Relaxed surfaces of YGeNi4 (P-6m2)

Miller indices refer to the conventional cell with roughly a = 5.0 Å, c = 3.9 Å. A slab's termination, or an adsorbate's site, needn't be the most stable one. Unless it was free, the lattice is the bulk crystal's, which may come from another functional.

A (11-21) slab (8 Ge, 32 Ni and 8 Y atoms), relaxed in RPBE with the first 22 atoms held:
48
Lattice="8.8883 0 0 0 9.2797 0 0 0 23.8512" pbc="T T F"
Ni 2.231 1.928 10.844
Ni 6.675 6.568 10.844
Ni 6.675 1.945 10.87
Ge 1.481 4.257 10.857
Y 4.444 4.257 10.857
Ni 7.407 4.257 10.857
Ni 2.231 6.585 10.87
Y 0 8.897 10.857
Ni 2.963 8.897 10.857
Ge 5.926 8.897 10.857
Ni 8.87 2.646 11.926
Ni 4.426 7.286 11.926
Ge 1.481 1.036 12.995
Y 4.444 1.036 12.995
Ni 7.407 1.036 12.995
Ni 6.675 3.347 12.981
Ni 2.231 3.364 13.008
Y 0 5.676 12.995
Ni 2.963 5.676 12.995
Ge 5.926 5.676 12.995
Ni 2.231 7.987 12.981
Ni 6.675 8.004 13.008
Ni 8.847 9.236 8.067
Ge 5.67 2.828 8.507
Ge 1.383 7.419 8.541
Ni 2.166 0.559 8.817
Ni 6.685 0.629 8.762
Ni 3.109 2.973 8.801
Ni 6.484 5.111 8.842
Ni 2.293 5.195 8.8
Ni 7.268 7.549 8.771
Y 8.752 2.743 8.858
Y 4.378 7.43 8.863
Ni 4.423 1.206 9.817
Ni 8.831 5.891 9.761
Ni 8.867 8.726 14.034
Ni 4.387 4.041 14.091
Ni 6.61 0.093 15.034
Y 8.822 2.503 14.988
Ni 2.04 4.822 15.009
Y 4.308 7.189 14.993
Ni 2.241 0.023 15.089
Ni 2.824 2.384 15.081
Ni 6.737 4.738 15.051
Ni 7.554 6.959 15.05
Ge 5.827 2.513 15.31
Ge 1.226 7.105 15.344
Ni 4.403 0.697 15.785

A (11-21) slab with N added as an adsorbate (8 Ge, 1 N, 32 Ni and 8 Y atoms), relaxed in RPBE with the first 25 atoms held:
49
Lattice="8.8883 0 0 0 9.2797 0 0 0 23.8512" pbc="T T F"
Ni 8.847 9.236 6.817
Ge 5.67 2.828 7.257
Ge 1.383 7.419 7.291
Ni 6.685 0.629 7.512
Ni 7.268 7.549 7.521
Ni 2.166 0.559 7.567
Y 8.752 2.743 7.608
Ni 3.109 2.973 7.551
Ni 6.484 5.111 7.592
Ni 2.293 5.195 7.55
Y 4.378 7.43 7.613
Ni 8.831 5.891 8.511
Ni 4.423 1.206 8.567
Ni 2.231 1.928 9.594
Ni 6.675 1.945 9.62
Ge 1.481 4.257 9.607
Y 4.444 4.257 9.607
Ni 7.407 4.257 9.607
Ni 2.231 6.585 9.62
Ni 6.675 6.568 9.594
Y 0 8.897 9.607
Ni 2.963 8.897 9.607
Ge 5.926 8.897 9.607
Ni 8.87 2.646 10.676
Ni 4.426 7.286 10.676
Y 0.03 5.764 11.644
Ni 7.426 0.97 11.691
Ge 1.478 1.1 11.743
Ni 6.602 3.267 11.718
Ge 5.894 5.636 11.719
Ni 2.233 8.044 11.691
Y 4.486 1.107 11.77
Ni 2.227 3.423 11.762
Ni 2.954 5.774 11.877
Ni 6.726 7.902 11.889
Ni 0.022 8.759 12.828
Ni 4.397 4.126 12.853
Ni 6.84 4.695 13.726
Ni 6.678 0.131 13.805
Ni 2.364 0.184 13.777
Y 8.814 2.567 13.782
Ni 1.651 4.849 13.769
Y 4.561 7.239 13.77
Ni 2.931 2.501 13.865
Ni 8.1 6.771 14.009
Ge 1.577 7.28 13.97
Ge 5.772 2.602 14.115
N 8.626 4.932 14.07
Ni 4.479 0.747 14.59

A (11-21) slab with N added as an adsorbate (8 Ge, 1 N, 32 Ni and 8 Y atoms), relaxed in RPBE with the first 25 atoms held:
49
Lattice="8.8883 0 0 0 9.2797 0 0 0 23.8512" pbc="T T F"
Ni 8.847 9.236 6.817
Ge 5.67 2.828 7.257
Ge 1.383 7.419 7.291
Ni 6.685 0.629 7.512
Ni 7.268 7.549 7.521
Ni 2.166 0.559 7.567
Y 8.752 2.743 7.608
Ni 3.109 2.973 7.551
Ni 6.484 5.111 7.592
Ni 2.293 5.195 7.55
Y 4.378 7.43 7.613
Ni 8.831 5.891 8.511
Ni 4.423 1.206 8.567
Ni 2.231 1.928 9.594
Ni 6.675 1.945 9.62
Ge 1.481 4.257 9.607
Y 4.444 4.257 9.607
Ni 7.407 4.257 9.607
Ni 2.231 6.585 9.62
Ni 6.675 6.568 9.594
Y 0 8.897 9.607
Ni 2.963 8.897 9.607
Ge 5.926 8.897 9.607
Ni 8.87 2.646 10.676
Ni 4.426 7.286 10.676
Ge 1.51 1.011 11.741
Ni 7.425 1.029 11.71
Ni 6.645 3.328 11.73
Ni 3.022 5.646 11.709
Y 0.023 5.739 11.664
Y 4.514 1.131 11.762
Ni 2.199 3.352 11.774
Ge 5.884 5.66 11.789
Ni 2.22 7.953 11.757
Ni 6.655 7.98 11.79
Ni 8.858 8.724 12.773
Ni 4.382 4 12.888
Y 8.809 2.564 13.693
Ni 2.034 4.882 13.72
Y 4.286 7.23 13.73
Ni 6.591 0.108 13.775
Ni 6.736 4.722 13.81
Ni 7.54 6.936 13.792
Ni 2.13 0.017 13.952
Ni 2.743 2.535 13.983
Ge 5.899 2.499 14.118
Ge 1.143 7.077 14.105
Ni 4.414 0.793 14.688
N 2.746 1.189 15.128

A (11-21) slab with N added as an adsorbate (8 Ge, 1 N, 32 Ni and 8 Y atoms), relaxed in RPBE with the first 25 atoms held:
49
Lattice="8.8883 0 0 0 9.2797 0 0 0 23.8512" pbc="T T F"
Ni 8.847 9.236 6.817
Ge 5.67 2.828 7.257
Ge 1.383 7.419 7.291
Ni 6.685 0.629 7.512
Ni 7.268 7.549 7.521
Ni 2.166 0.559 7.567
Y 8.752 2.743 7.608
Ni 3.109 2.973 7.551
Ni 6.484 5.111 7.592
Ni 2.293 5.195 7.55
Y 4.378 7.43 7.613
Ni 8.831 5.891 8.511
Ni 4.423 1.206 8.567
Ni 2.231 1.928 9.594
Ni 6.675 1.945 9.62
Ge 1.481 4.257 9.607
Y 4.444 4.257 9.607
Ni 7.407 4.257 9.607
Ni 2.231 6.585 9.62
Ni 6.675 6.568 9.594
Y 0 8.897 9.607
Ni 2.963 8.897 9.607
Ge 5.926 8.897 9.607
Ni 8.87 2.646 10.676
Ni 4.426 7.286 10.676
Ni 2.956 5.602 11.65
Ni 7.473 1.045 11.686
Y 0.007 5.769 11.705
Ni 2.196 7.916 11.725
Ni 6.732 7.989 11.733
Ge 1.504 1.002 11.798
Y 4.514 1.05 11.764
Ni 2.187 3.319 11.801
Ni 6.666 3.335 11.761
Ge 5.901 5.702 11.772
Ni 4.387 4.062 12.804
Ni 8.887 8.678 12.803
Y 8.802 2.629 13.704
Ni 2.011 4.825 13.72
Ni 6.839 0.382 13.827
Ni 3.069 2.284 13.83
Ni 6.744 4.817 13.802
Y 4.148 6.988 13.861
Ni 2.299 9.238 13.85
Ni 7.194 7.236 14.056
Ge 5.717 2.595 14.157
Ge 1.111 7.069 14.159
Ni 4.572 0.44 14.593
N 5.867 8.367 14.658

A (11-21) slab (8 Ge, 32 Ni and 8 Y atoms), relaxed in RPBE with the first 25 atoms held:
48
Lattice="8.8883 0 0 0 9.2797 0 0 0 23.8512" pbc="T T F"
Ni 8.847 9.236 6.817
Ge 5.67 2.828 7.257
Ge 1.383 7.419 7.291
Ni 6.685 0.629 7.512
Ni 7.268 7.549 7.521
Ni 2.166 0.559 7.567
Y 8.752 2.743 7.608
Ni 3.109 2.973 7.551
Ni 6.484 5.111 7.592
Ni 2.293 5.195 7.55
Y 4.378 7.43 7.613
Ni 8.831 5.891 8.511
Ni 4.423 1.206 8.567
Ni 2.231 1.928 9.594
Ni 6.675 1.945 9.62
Ge 1.481 4.257 9.607
Y 4.444 4.257 9.607
Ni 7.407 4.257 9.607
Ni 2.231 6.585 9.62
Ni 6.675 6.568 9.594
Y 0 8.897 9.607
Ni 2.963 8.897 9.607
Ge 5.926 8.897 9.607
Ni 8.87 2.646 10.676
Ni 4.426 7.286 10.676
Ni 7.424 1.026 11.707
Ni 6.652 3.326 11.741
Ni 2.199 3.391 11.749
Y 0.038 5.738 11.681
Ni 3.021 5.675 11.736
Ni 2.204 7.953 11.724
Ge 1.515 1.043 11.755
Y 4.509 1.093 11.771
Ge 5.899 5.669 11.789
Ni 6.664 7.978 11.804
Ni 8.871 8.738 12.784
Ni 4.378 4.022 12.87
Y 8.805 2.53 13.71
Ni 2.038 4.837 13.742
Ni 2.249 0.003 13.834
Ni 6.621 0.13 13.784
Ni 2.792 2.369 13.808
Ni 6.757 4.73 13.81
Ni 7.584 6.948 13.808
Y 4.291 7.215 13.758
Ge 5.827 2.535 14.133
Ge 1.212 7.101 14.109
Ni 4.398 0.714 14.545
